Relaxed surfaces of Be4BP (Pnma)

Miller indices refer to the conventional cell with roughly a = 11.4 Å, b = 3.5 Å, c = 6.1 Å. A slab's termination, or an adsorbate's site, needn't be the most stable one. Unless it was free, the lattice is the bulk crystal's, which may come from another functional.

A (100) slab (4 B, 16 Be and 4 P atoms), relaxed in r2SCAN with the first 10 atoms held:
24
Lattice="3.4068 0 0 0 5.9232 0 0 0 24.1616" pbc="T T F"
P 0.852 1.426 10.404
P 2.555 4.497 10.419
Be 2.555 2.514 11.337
Be 0.852 5.385 11.483
Be 0.852 1.468 12.679
Be 0.852 3.507 13.11
B 2.555 2.473 13.262
B 0.852 5.435 13.42
Be 2.555 0.545 13.572
Be 2.555 4.43 14.003
Be 0.852 5.315 7.027
Be 0.852 1.439 7.124
B 2.555 0.473 7.351
Be 2.555 2.469 7.425
B 0.852 3.415 7.548
Be 2.555 4.451 8.038
Be 2.555 0.542 9.297
Be 0.852 3.414 9.485
Be 0.852 0.626 14.885
Be 2.555 2.336 15.212
Be 2.555 0.206 16.265
P 2.555 4.105 16.411
P 0.852 1.17 16.889
Be 0.852 3.197 16.881
